Relaxed structures from a DFT study of BHOC(CF3)(CHC(CF3)(O)) adsorbed on Ir(111)

They can include metastable forms and reference structures, such as a clean host or a free molecule. Learned potentials proposed many of the starting structures, and made any amorphous part.

A slab (BC5F6H2Ir150O2), relaxed in rev-vdW-DF2 with the first 100 atoms held:
166
Lattice="13.643 0 0 -6.8215 11.8152 0 0 0 30" pbc="T T F"
Ir 1.364 0.788 6
Ir 4.093 0.788 6
Ir 6.821 0.788 6
Ir 9.55 0.788 6
Ir 12.279 0.788 6
Ir 0 3.151 6
Ir 2.729 3.151 6
Ir 5.457 3.151 6
Ir 8.186 3.151 6
Ir 10.914 3.151 6
Ir -1.364 5.514 6
Ir 1.364 5.514 6
Ir 4.093 5.514 6
Ir 6.822 5.514 6
Ir 9.55 5.514 6
Ir -2.729 7.877 6
Ir 0 7.877 6
Ir 2.729 7.877 6
Ir 5.457 7.877 6
Ir 8.186 7.877 6
Ir -4.093 10.24 6
Ir -1.364 10.24 6
Ir 1.364 10.24 6
Ir 4.093 10.24 6
Ir 6.822 10.24 6
Ir 0 0 8.228
Ir 2.729 0 8.228
Ir 5.457 0 8.228
Ir 8.186 0 8.228
Ir 10.914 0 8.228
Ir -1.364 2.363 8.228
Ir 1.364 2.363 8.228
Ir 4.093 2.363 8.228
Ir 6.822 2.363 8.228
Ir 9.55 2.363 8.228
Ir -2.729 4.726 8.228
Ir 0 4.726 8.228
Ir 2.729 4.726 8.228
Ir 5.457 4.726 8.228
Ir 8.186 4.726 8.228
Ir -4.093 7.089 8.228
Ir -1.364 7.089 8.228
Ir 1.364 7.089 8.228
Ir 4.093 7.089 8.228
Ir 6.821 7.089 8.228
Ir -5.457 9.452 8.228
Ir -2.729 9.452 8.228
Ir 0 9.452 8.228
Ir 2.729 9.452 8.228
Ir 5.457 9.452 8.228
Ir 0 1.575 10.456
Ir 2.729 1.575 10.456
Ir 5.457 1.575 10.456
Ir 8.186 1.575 10.456
Ir 10.914 1.575 10.456
Ir -1.364 3.938 10.456
Ir 1.364 3.938 10.456
Ir 4.093 3.938 10.456
Ir 6.822 3.938 10.456
Ir 9.55 3.938 10.456
Ir -2.729 6.301 10.456
Ir 0 6.301 10.456
Ir 2.729 6.301 10.456
Ir 5.457 6.301 10.456
Ir 8.186 6.301 10.456
Ir -4.093 8.665 10.456
Ir -1.364 8.665 10.456
Ir 1.364 8.665 10.456
Ir 4.093 8.665 10.456
Ir 6.821 8.665 10.456
Ir -5.457 11.027 10.456
Ir -2.729 11.027 10.456
Ir 0 11.027 10.456
Ir 2.729 11.027 10.456
Ir 5.457 11.027 10.456
Ir 1.364 0.788 12.684
Ir 4.093 0.788 12.684
Ir 6.821 0.788 12.684
Ir 9.55 0.788 12.684
Ir 12.279 0.788 12.684
Ir 0 3.151 12.684
Ir 2.729 3.151 12.684
Ir 5.457 3.151 12.684
Ir 8.186 3.151 12.684
Ir 10.914 3.151 12.684
Ir -1.364 5.514 12.684
Ir 1.364 5.514 12.684
Ir 4.093 5.514 12.684
Ir 6.822 5.514 12.684
Ir 9.55 5.514 12.684
Ir -2.729 7.877 12.684
Ir 0 7.877 12.684
Ir 2.729 7.877 12.684
Ir 5.457 7.877 12.684
Ir 8.186 7.877 12.684
Ir -4.093 10.24 12.684
Ir -1.364 10.24 12.684
Ir 1.364 10.24 12.684
Ir 4.093 10.24 12.684
Ir 6.822 10.24 12.684
Ir 0.003 0.012 14.915
Ir 2.722 0.011 14.902
Ir 5.454 0.001 14.897
Ir 8.188 0.001 14.896
Ir 10.923 0.006 14.902
Ir -1.34 2.358 14.942
Ir 1.353 2.352 14.922
Ir 4.081 2.357 14.912
Ir 6.821 2.364 14.898
Ir 9.564 2.363 14.902
Ir -2.718 4.724 14.894
Ir 0.017 4.701 14.944
Ir 2.71 4.713 14.927
Ir 5.457 4.724 14.899
Ir 8.198 4.723 14.9
Ir -4.085 7.085 14.897
Ir -1.358 7.079 14.896
Ir 1.365 7.082 14.902
Ir 4.095 7.084 14.892
Ir 6.829 7.087 14.891
Ir -5.455 9.459 14.902
Ir -2.728 9.454 14.901
Ir 0.001 9.451 14.899
Ir 2.732 9.451 14.895
Ir 5.46 9.451 14.9
Ir 5.471 1.571 17.078
Ir 8.179 1.575 17.084
Ir 10.876 1.566 17.081
Ir 6.84 3.942 17.083
Ir 9.55 3.942 17.081
Ir 1.406 3.973 17.147
Ir 4.144 3.968 17.064
Ir -2.731 6.308 17.074
Ir -0.002 6.332 17.083
Ir 2.746 6.334 17.081
Ir 5.471 6.311 17.08
Ir 8.191 6.304 17.08
Ir -4.09 8.662 17.084
Ir -1.363 8.668 17.085
Ir 1.365 8.671 17.083
Ir 4.092 8.661 17.084
Ir 6.826 8.654 17.081
Ir -5.448 10.987 17.063
Ir -2.723 11.026 17.079
Ir 0.002 11.028 17.081
Ir 2.716 11.019 17.079
Ir 5.439 10.995 17.072
Ir 2.766 1.599 17.175
Ir -1.378 3.957 17.171
Ir -0.067 1.516 17.345
O 1.892 3.566 19.077
C 1.01 1.317 19.243
C 2.189 2.228 19.155
B -1.112 4.046 19.228
H 1.255 0.29 19.537
C -0.355 1.731 19.469
H -1.347 5.036 19.87
F 5.807 11.266 19.921
O -0.659 2.989 19.965
F 11.094 1.006 20.103
F 4.329 2.727 20.123
F 3.583 0.68 20.343
C 12.412 0.749 20.261
C 3.215 1.984 20.275
F 2.669 2.31 21.473
F 12.692 0.859 21.577

A slab (BC5F6H2Ir150O2), relaxed in rev-vdW-DF2 with the first 100 atoms held:
166
Lattice="13.643 0 0 -6.8215 11.8152 0 0 0 30" pbc="T T F"
Ir 1.364 0.788 6
Ir 4.093 0.788 6
Ir 6.821 0.788 6
Ir 9.55 0.788 6
Ir 12.279 0.788 6
Ir 0 3.151 6
Ir 2.729 3.151 6
Ir 5.457 3.151 6
Ir 8.186 3.151 6
Ir 10.914 3.151 6
Ir -1.364 5.514 6
Ir 1.364 5.514 6
Ir 4.093 5.514 6
Ir 6.822 5.514 6
Ir 9.55 5.514 6
Ir -2.729 7.877 6
Ir 0 7.877 6
Ir 2.729 7.877 6
Ir 5.457 7.877 6
Ir 8.186 7.877 6
Ir -4.093 10.24 6
Ir -1.364 10.24 6
Ir 1.364 10.24 6
Ir 4.093 10.24 6
Ir 6.822 10.24 6
Ir 0 0 8.228
Ir 2.729 0 8.228
Ir 5.457 0 8.228
Ir 8.186 0 8.228
Ir 10.914 0 8.228
Ir -1.364 2.363 8.228
Ir 1.364 2.363 8.228
Ir 4.093 2.363 8.228
Ir 6.822 2.363 8.228
Ir 9.55 2.363 8.228
Ir -2.729 4.726 8.228
Ir 0 4.726 8.228
Ir 2.729 4.726 8.228
Ir 5.457 4.726 8.228
Ir 8.186 4.726 8.228
Ir -4.093 7.089 8.228
Ir -1.364 7.089 8.228
Ir 1.364 7.089 8.228
Ir 4.093 7.089 8.228
Ir 6.821 7.089 8.228
Ir -5.457 9.452 8.228
Ir -2.729 9.452 8.228
Ir 0 9.452 8.228
Ir 2.729 9.452 8.228
Ir 5.457 9.452 8.228
Ir 0 1.575 10.456
Ir 2.729 1.575 10.456
Ir 5.457 1.575 10.456
Ir 8.186 1.575 10.456
Ir 10.914 1.575 10.456
Ir -1.364 3.938 10.456
Ir 1.364 3.938 10.456
Ir 4.093 3.938 10.456
Ir 6.822 3.938 10.456
Ir 9.55 3.938 10.456
Ir -2.729 6.301 10.456
Ir 0 6.301 10.456
Ir 2.729 6.301 10.456
Ir 5.457 6.301 10.456
Ir 8.186 6.301 10.456
Ir -4.093 8.665 10.456
Ir -1.364 8.665 10.456
Ir 1.364 8.665 10.456
Ir 4.093 8.665 10.456
Ir 6.821 8.665 10.456
Ir -5.457 11.027 10.456
Ir -2.729 11.027 10.456
Ir 0 11.027 10.456
Ir 2.729 11.027 10.456
Ir 5.457 11.027 10.456
Ir 1.364 0.788 12.684
Ir 4.093 0.788 12.684
Ir 6.821 0.788 12.684
Ir 9.55 0.788 12.684
Ir 12.279 0.788 12.684
Ir 0 3.151 12.684
Ir 2.729 3.151 12.684
Ir 5.457 3.151 12.684
Ir 8.186 3.151 12.684
Ir 10.914 3.151 12.684
Ir -1.364 5.514 12.684
Ir 1.364 5.514 12.684
Ir 4.093 5.514 12.684
Ir 6.822 5.514 12.684
Ir 9.55 5.514 12.684
Ir -2.729 7.877 12.684
Ir 0 7.877 12.684
Ir 2.729 7.877 12.684
Ir 5.457 7.877 12.684
Ir 8.186 7.877 12.684
Ir -4.093 10.24 12.684
Ir -1.364 10.24 12.684
Ir 1.364 10.24 12.684
Ir 4.093 10.24 12.684
Ir 6.822 10.24 12.684
Ir 0.006 0.007 14.894
Ir 2.742 -0.001 14.9
Ir 10.923 0.018 14.888
Ir 1.362 2.362 14.904
Ir 4.098 2.357 14.898
Ir 6.808 2.363 14.865
Ir 9.565 2.355 14.911
Ir 12.262 2.354 14.917
Ir -2.722 4.719 14.902
Ir -0.002 4.723 14.913
Ir 2.728 4.732 14.898
Ir 5.459 4.73 14.9
Ir 8.19 4.722 14.904
Ir -4.086 7.089 14.893
Ir -1.354 7.092 14.899
Ir 1.364 7.111 14.932
Ir 4.093 7.114 14.927
Ir 6.822 7.093 14.896
Ir 2.711 9.431 14.871
Ir -5.455 9.456 14.895
Ir -2.717 9.456 14.902
Ir 0.011 9.467 14.93
Ir 5.444 9.451 14.931
Ir -1.333 11.805 14.93
Ir 1.372 11.813 14.901
Ir 2.824 11.022 17.019
Ir 0.005 1.575 17.088
Ir 2.732 1.579 17.083
Ir 5.461 1.582 17.072
Ir 8.177 1.659 17.098
Ir -1.37 3.942 17.093
Ir 1.373 3.929 17.084
Ir 4.098 3.935 17.083
Ir 6.819 3.941 17.075
Ir 9.566 3.978 17.085
Ir -2.727 6.309 17.085
Ir -0.018 6.281 17.091
Ir 2.737 6.256 17.066
Ir 5.474 6.295 17.079
Ir 8.19 6.306 17.081
Ir -4.097 8.668 17.085
Ir -1.395 8.652 17.079
Ir 6.841 8.662 17.078
Ir -5.433 11.029 17.082
Ir -2.72 11.03 17.084
Ir 5.514 11.051 17.07
Ir 4.085 8.677 17.155
Ir 0.027 11.059 17.239
Ir 1.341 8.616 17.275
Ir 10.905 1.565 17.442
B 9.229 0.617 18.547
H 11.3 1.739 18.971
O 3.467 9.192 19.101
C 2.218 8.716 19.27
C 0.984 9.483 19.291
C 0.728 10.953 19.281
O 1.886 11.768 19.625
H 0.148 8.93 19.731
F 3.129 6.565 19.886
C 2.202 7.497 20.219
F -1.471 10.631 20.192
F 6.179 0.841 20.256
F 1 6.875 20.276
C -0.327 11.348 20.33
F 2.5 7.926 21.465
F 0.138 11.11 21.581

A slab (BC5F6H2Ir150O2), relaxed in rev-vdW-DF2 with the first 100 atoms held:
166
Lattice="13.643 0 0 -6.8215 11.8152 0 0 0 30" pbc="T T F"
Ir 1.364 0.788 6
Ir 4.093 0.788 6
Ir 6.821 0.788 6
Ir 9.55 0.788 6
Ir 12.279 0.788 6
Ir 0 3.151 6
Ir 2.729 3.151 6
Ir 5.457 3.151 6
Ir 8.186 3.151 6
Ir 10.914 3.151 6
Ir -1.364 5.514 6
Ir 1.364 5.514 6
Ir 4.093 5.514 6
Ir 6.822 5.514 6
Ir 9.55 5.514 6
Ir -2.729 7.877 6
Ir 0 7.877 6
Ir 2.729 7.877 6
Ir 5.457 7.877 6
Ir 8.186 7.877 6
Ir -4.093 10.24 6
Ir -1.364 10.24 6
Ir 1.364 10.24 6
Ir 4.093 10.24 6
Ir 6.822 10.24 6
Ir 0 0 8.228
Ir 2.729 0 8.228
Ir 5.457 0 8.228
Ir 8.186 0 8.228
Ir 10.914 0 8.228
Ir -1.364 2.363 8.228
Ir 1.364 2.363 8.228
Ir 4.093 2.363 8.228
Ir 6.822 2.363 8.228
Ir 9.55 2.363 8.228
Ir -2.729 4.726 8.228
Ir 0 4.726 8.228
Ir 2.729 4.726 8.228
Ir 5.457 4.726 8.228
Ir 8.186 4.726 8.228
Ir -4.093 7.089 8.228
Ir -1.364 7.089 8.228
Ir 1.364 7.089 8.228
Ir 4.093 7.089 8.228
Ir 6.821 7.089 8.228
Ir -5.457 9.452 8.228
Ir -2.729 9.452 8.228
Ir 0 9.452 8.228
Ir 2.729 9.452 8.228
Ir 5.457 9.452 8.228
Ir 0 1.575 10.456
Ir 2.729 1.575 10.456
Ir 5.457 1.575 10.456
Ir 8.186 1.575 10.456
Ir 10.914 1.575 10.456
Ir -1.364 3.938 10.456
Ir 1.364 3.938 10.456
Ir 4.093 3.938 10.456
Ir 6.822 3.938 10.456
Ir 9.55 3.938 10.456
Ir -2.729 6.301 10.456
Ir 0 6.301 10.456
Ir 2.729 6.301 10.456
Ir 5.457 6.301 10.456
Ir 8.186 6.301 10.456
Ir -4.093 8.665 10.456
Ir -1.364 8.665 10.456
Ir 1.364 8.665 10.456
Ir 4.093 8.665 10.456
Ir 6.821 8.665 10.456
Ir -5.457 11.027 10.456
Ir -2.729 11.027 10.456
Ir 0 11.027 10.456
Ir 2.729 11.027 10.456
Ir 5.457 11.027 10.456
Ir 1.364 0.788 12.684
Ir 4.093 0.788 12.684
Ir 6.821 0.788 12.684
Ir 9.55 0.788 12.684
Ir 12.279 0.788 12.684
Ir 0 3.151 12.684
Ir 2.729 3.151 12.684
Ir 5.457 3.151 12.684
Ir 8.186 3.151 12.684
Ir 10.914 3.151 12.684
Ir -1.364 5.514 12.684
Ir 1.364 5.514 12.684
Ir 4.093 5.514 12.684
Ir 6.822 5.514 12.684
Ir 9.55 5.514 12.684
Ir -2.729 7.877 12.684
Ir 0 7.877 12.684
Ir 2.729 7.877 12.684
Ir 5.457 7.877 12.684
Ir 8.186 7.877 12.684
Ir -4.093 10.24 12.684
Ir -1.364 10.24 12.684
Ir 1.364 10.24 12.684
Ir 4.093 10.24 12.684
Ir 6.822 10.24 12.684
Ir -0.003 0.004 14.9
Ir 2.727 0.001 14.897
Ir 5.459 0.001 14.892
Ir 10.917 0.003 14.904
Ir -1.366 2.373 14.9
Ir 1.357 2.367 14.902
Ir 4.091 2.365 14.897
Ir 6.827 2.365 14.896
Ir 9.556 2.373 14.918
Ir -0.009 4.725 14.896
Ir 2.722 4.727 14.903
Ir 5.46 4.731 14.892
Ir 8.196 4.736 14.925
Ir -1.37 7.076 14.908
Ir 1.358 7.084 14.907
Ir 4.098 7.088 14.901
Ir 6.842 7.078 14.932
Ir 9.549 7.079 14.924
Ir -2.726 9.447 14.896
Ir 0.001 9.448 14.894
Ir 2.734 9.448 14.894
Ir 5.462 9.447 14.901
Ir 8.188 9.445 14.903
Ir 1.368 11.81 14.887
Ir 10.909 4.726 14.965
Ir 8.171 1.54 17.065
Ir 10.925 1.544 17.08
Ir -0.002 1.584 17.083
Ir 2.726 1.576 17.079
Ir 5.45 1.572 17.08
Ir 1.355 3.936 17.085
Ir 4.078 3.939 17.084
Ir 6.764 3.925 17.056
Ir 9.525 3.876 17.134
Ir 0.019 6.308 17.08
Ir 2.734 6.305 17.088
Ir 5.44 6.299 17.086
Ir -4.106 8.717 17.067
Ir -1.345 8.685 17.064
Ir 1.37 8.671 17.081
Ir 4.09 8.665 17.084
Ir 6.815 8.673 17.087
Ir -5.466 11.043 17.086
Ir -2.727 11.043 17.076
Ir -0.003 11.027 17.08
Ir 2.724 11.021 17.083
Ir 5.459 11.021 17.086
Ir -1.366 3.954 17.215
Ir 8.199 6.304 17.233
Ir -2.715 6.37 17.176
O 8.967 3.811 19.197
B -1.695 4.245 19.247
C -3.103 6.298 19.238
C 9.004 6.203 19.299
C 8.473 4.908 19.608
H 8.523 7.018 19.848
F -3.35 8.635 19.831
O -2.441 5.201 19.866
H -1.176 3.447 19.988
C -2.677 7.486 20.135
F -1.357 7.753 20.056
F 6.587 3.683 20.423
C 7.336 4.777 20.642
F 6.528 5.859 20.632
F -2.958 7.219 21.43
F 7.886 4.676 21.874

A slab (BC5F6H2Ir150O2), relaxed in rev-vdW-DF2 with the first 100 atoms held:
166
Lattice="13.643 0 0 -6.8215 11.8152 0 0 0 30" pbc="T T F"
Ir 1.364 0.788 6
Ir 4.093 0.788 6
Ir 6.821 0.788 6
Ir 9.55 0.788 6
Ir 12.279 0.788 6
Ir 0 3.151 6
Ir 2.729 3.151 6
Ir 5.457 3.151 6
Ir 8.186 3.151 6
Ir 10.914 3.151 6
Ir -1.364 5.514 6
Ir 1.364 5.514 6
Ir 4.093 5.514 6
Ir 6.822 5.514 6
Ir 9.55 5.514 6
Ir -2.729 7.877 6
Ir 0 7.877 6
Ir 2.729 7.877 6
Ir 5.457 7.877 6
Ir 8.186 7.877 6
Ir -4.093 10.24 6
Ir -1.364 10.24 6
Ir 1.364 10.24 6
Ir 4.093 10.24 6
Ir 6.822 10.24 6
Ir 0 0 8.228
Ir 2.729 0 8.228
Ir 5.457 0 8.228
Ir 8.186 0 8.228
Ir 10.914 0 8.228
Ir -1.364 2.363 8.228
Ir 1.364 2.363 8.228
Ir 4.093 2.363 8.228
Ir 6.822 2.363 8.228
Ir 9.55 2.363 8.228
Ir -2.729 4.726 8.228
Ir 0 4.726 8.228
Ir 2.729 4.726 8.228
Ir 5.457 4.726 8.228
Ir 8.186 4.726 8.228
Ir -4.093 7.089 8.228
Ir -1.364 7.089 8.228
Ir 1.364 7.089 8.228
Ir 4.093 7.089 8.228
Ir 6.821 7.089 8.228
Ir -5.457 9.452 8.228
Ir -2.729 9.452 8.228
Ir 0 9.452 8.228
Ir 2.729 9.452 8.228
Ir 5.457 9.452 8.228
Ir 0 1.575 10.456
Ir 2.729 1.575 10.456
Ir 5.457 1.575 10.456
Ir 8.186 1.575 10.456
Ir 10.914 1.575 10.456
Ir -1.364 3.938 10.456
Ir 1.364 3.938 10.456
Ir 4.093 3.938 10.456
Ir 6.822 3.938 10.456
Ir 9.55 3.938 10.456
Ir -2.729 6.301 10.456
Ir 0 6.301 10.456
Ir 2.729 6.301 10.456
Ir 5.457 6.301 10.456
Ir 8.186 6.301 10.456
Ir -4.093 8.665 10.456
Ir -1.364 8.665 10.456
Ir 1.364 8.665 10.456
Ir 4.093 8.665 10.456
Ir 6.821 8.665 10.456
Ir -5.457 11.027 10.456
Ir -2.729 11.027 10.456
Ir 0 11.027 10.456
Ir 2.729 11.027 10.456
Ir 5.457 11.027 10.456
Ir 1.364 0.788 12.684
Ir 4.093 0.788 12.684
Ir 6.821 0.788 12.684
Ir 9.55 0.788 12.684
Ir 12.279 0.788 12.684
Ir 0 3.151 12.684
Ir 2.729 3.151 12.684
Ir 5.457 3.151 12.684
Ir 8.186 3.151 12.684
Ir 10.914 3.151 12.684
Ir -1.364 5.514 12.684
Ir 1.364 5.514 12.684
Ir 4.093 5.514 12.684
Ir 6.822 5.514 12.684
Ir 9.55 5.514 12.684
Ir -2.729 7.877 12.684
Ir 0 7.877 12.684
Ir 2.729 7.877 12.684
Ir 5.457 7.877 12.684
Ir 8.186 7.877 12.684
Ir -4.093 10.24 12.684
Ir -1.364 10.24 12.684
Ir 1.364 10.24 12.684
Ir 4.093 10.24 12.684
Ir 6.822 10.24 12.684
Ir 10.939 0 14.882
Ir -1.356 2.361 14.897
Ir 1.367 2.358 14.909
Ir 4.098 2.358 14.899
Ir 6.839 2.353 14.931
Ir 9.542 2.35 14.93
Ir -2.722 4.723 14.896
Ir 0.009 4.734 14.903
Ir 2.73 4.732 14.903
Ir 5.46 4.724 14.9
Ir 8.189 4.723 14.9
Ir -4.089 7.091 14.894
Ir -1.353 7.092 14.901
Ir 1.373 7.118 14.93
Ir 4.084 7.08 14.875
Ir 6.82 7.094 14.907
Ir 0.015 9.447 14.915
Ir 2.732 9.448 14.894
Ir -5.459 9.458 14.904
Ir -2.719 9.456 14.904
Ir 5.455 9.468 14.915
Ir -4.094 11.813 14.912
Ir -1.354 11.808 14.919
Ir 1.334 11.811 14.874
Ir 6.807 11.806 14.92
Ir 2.78 11.113 17.001
Ir 0.002 1.585 17.091
Ir 2.734 1.581 17.088
Ir 5.434 1.591 17.08
Ir 10.958 1.613 17.075
Ir 1.368 3.941 17.087
Ir 4.096 3.94 17.088
Ir -1.349 3.957 17.085
Ir 6.821 3.954 17.084
Ir 9.56 3.955 17.082
Ir -2.729 6.3 17.084
Ir 0.012 6.311 17.088
Ir 2.737 6.298 17.08
Ir 5.457 6.297 17.078
Ir 8.194 6.3 17.081
Ir -1.376 8.649 17.08
Ir 4.157 8.617 17.118
Ir -4.081 8.662 17.083
Ir 6.857 8.667 17.087
Ir -5.452 11.022 17.092
Ir -2.734 11.032 17.086
Ir 8.187 1.554 17.15
Ir 0.01 11.006 17.166
Ir 1.375 8.694 17.264
Ir 5.446 11.017 17.431
B 3.664 10.044 18.548
H 5.81 11.229 18.962
C 0.521 10.701 19.214
O 8.152 1.201 19.264
C 1.508 9.491 19.265
O 2.86 9.91 19.653
H -0.402 10.388 19.732
C 7.787 0.165 19.846
F -0.164 8.045 20.186
F 1.915 7.36 20.282
C 1.125 8.451 20.334
C 7.723 0.33 21.395
F 1.233 8.963 21.584
F 7.575 1.62 21.733
F -0.144 11.457 21.899
F 2.037 11.685 21.953

A slab (BC5F6H2Ir150O2), relaxed in rev-vdW-DF2 with the first 100 atoms held:
166
Lattice="13.643 0 0 -6.8215 11.8152 0 0 0 30" pbc="T T F"
Ir 1.364 0.788 6
Ir 4.093 0.788 6
Ir 6.821 0.788 6
Ir 9.55 0.788 6
Ir 12.279 0.788 6
Ir 0 3.151 6
Ir 2.729 3.151 6
Ir 5.457 3.151 6
Ir 8.186 3.151 6
Ir 10.914 3.151 6
Ir -1.364 5.514 6
Ir 1.364 5.514 6
Ir 4.093 5.514 6
Ir 6.822 5.514 6
Ir 9.55 5.514 6
Ir -2.729 7.877 6
Ir 0 7.877 6
Ir 2.729 7.877 6
Ir 5.457 7.877 6
Ir 8.186 7.877 6
Ir -4.093 10.24 6
Ir -1.364 10.24 6
Ir 1.364 10.24 6
Ir 4.093 10.24 6
Ir 6.822 10.24 6
Ir 0 0 8.228
Ir 2.729 0 8.228
Ir 5.457 0 8.228
Ir 8.186 0 8.228
Ir 10.914 0 8.228
Ir -1.364 2.363 8.228
Ir 1.364 2.363 8.228
Ir 4.093 2.363 8.228
Ir 6.822 2.363 8.228
Ir 9.55 2.363 8.228
Ir -2.729 4.726 8.228
Ir 0 4.726 8.228
Ir 2.729 4.726 8.228
Ir 5.457 4.726 8.228
Ir 8.186 4.726 8.228
Ir -4.093 7.089 8.228
Ir -1.364 7.089 8.228
Ir 1.364 7.089 8.228
Ir 4.093 7.089 8.228
Ir 6.821 7.089 8.228
Ir -5.457 9.452 8.228
Ir -2.729 9.452 8.228
Ir 0 9.452 8.228
Ir 2.729 9.452 8.228
Ir 5.457 9.452 8.228
Ir 0 1.575 10.456
Ir 2.729 1.575 10.456
Ir 5.457 1.575 10.456
Ir 8.186 1.575 10.456
Ir 10.914 1.575 10.456
Ir -1.364 3.938 10.456
Ir 1.364 3.938 10.456
Ir 4.093 3.938 10.456
Ir 6.822 3.938 10.456
Ir 9.55 3.938 10.456
Ir -2.729 6.301 10.456
Ir 0 6.301 10.456
Ir 2.729 6.301 10.456
Ir 5.457 6.301 10.456
Ir 8.186 6.301 10.456
Ir -4.093 8.665 10.456
Ir -1.364 8.665 10.456
Ir 1.364 8.665 10.456
Ir 4.093 8.665 10.456
Ir 6.821 8.665 10.456
Ir -5.457 11.027 10.456
Ir -2.729 11.027 10.456
Ir 0 11.027 10.456
Ir 2.729 11.027 10.456
Ir 5.457 11.027 10.456
Ir 1.364 0.788 12.684
Ir 4.093 0.788 12.684
Ir 6.821 0.788 12.684
Ir 9.55 0.788 12.684
Ir 12.279 0.788 12.684
Ir 0 3.151 12.684
Ir 2.729 3.151 12.684
Ir 5.457 3.151 12.684
Ir 8.186 3.151 12.684
Ir 10.914 3.151 12.684
Ir -1.364 5.514 12.684
Ir 1.364 5.514 12.684
Ir 4.093 5.514 12.684
Ir 6.822 5.514 12.684
Ir 9.55 5.514 12.684
Ir -2.729 7.877 12.684
Ir 0 7.877 12.684
Ir 2.729 7.877 12.684
Ir 5.457 7.877 12.684
Ir 8.186 7.877 12.684
Ir -4.093 10.24 12.684
Ir -1.364 10.24 12.684
Ir 1.364 10.24 12.684
Ir 4.093 10.24 12.684
Ir 6.822 10.24 12.684
Ir 8.164 -0.001 14.859
Ir 10.919 0.001 14.915
Ir 6.844 2.349 14.938
Ir 12.262 2.349 14.921
Ir 1.355 2.356 14.902
Ir 4.093 2.36 14.89
Ir 9.561 2.352 14.915
Ir -2.721 4.72 14.898
Ir 0.003 4.728 14.91
Ir 2.727 4.724 14.9
Ir 5.462 4.718 14.892
Ir 8.19 4.721 14.899
Ir -4.088 7.087 14.894
Ir -1.354 7.089 14.9
Ir 1.372 7.113 14.922
Ir 4.074 7.072 14.873
Ir 6.817 7.088 14.897
Ir -2.722 9.448 14.907
Ir 0.023 9.437 14.919
Ir 2.729 9.465 14.925
Ir 5.452 9.469 14.922
Ir 8.181 9.453 14.898
Ir -4.103 11.809 14.901
Ir -1.37 11.811 14.898
Ir 6.801 11.809 14.92
Ir 0.03 1.594 17.075
Ir 2.729 1.568 17.086
Ir 5.436 1.574 17.08
Ir 8.145 1.565 17.119
Ir 1.373 3.929 17.085
Ir 4.094 3.931 17.082
Ir 6.818 3.94 17.074
Ir -1.353 3.956 17.088
Ir 9.554 3.984 17.067
Ir -2.73 6.305 17.085
Ir 0 6.301 17.093
Ir 2.73 6.254 17.081
Ir 5.459 6.281 17.08
Ir 8.188 6.296 17.081
Ir 4.166 8.581 17.081
Ir 6.844 8.649 17.08
Ir -4.086 8.657 17.079
Ir -1.362 8.654 17.087
Ir -5.458 11.017 17.084
Ir -2.752 11.031 17.084
Ir -0.067 11.019 17.063
Ir 2.653 11.086 17.055
Ir 5.438 10.965 17.233
Ir 10.966 1.61 17.287
Ir 1.377 8.66 17.393
B 3.024 9.575 18.505
O 8.903 0.675 18.935
H 0.997 8.472 18.928
C 10.073 1.326 19.218
C 11.342 0.642 19.291
C 4.771 10.986 19.27
O 3.614 10.162 19.602
H 12.135 1.212 19.782
F 8.864 3.286 19.945
C 9.887 2.456 20.244
F 6.157 9.278 20.217
F 6.962 11.314 20.189
C 5.826 10.581 20.313
F 11.004 3.207 20.38
F 9.615 1.902 21.448
F 5.357 10.791 21.567
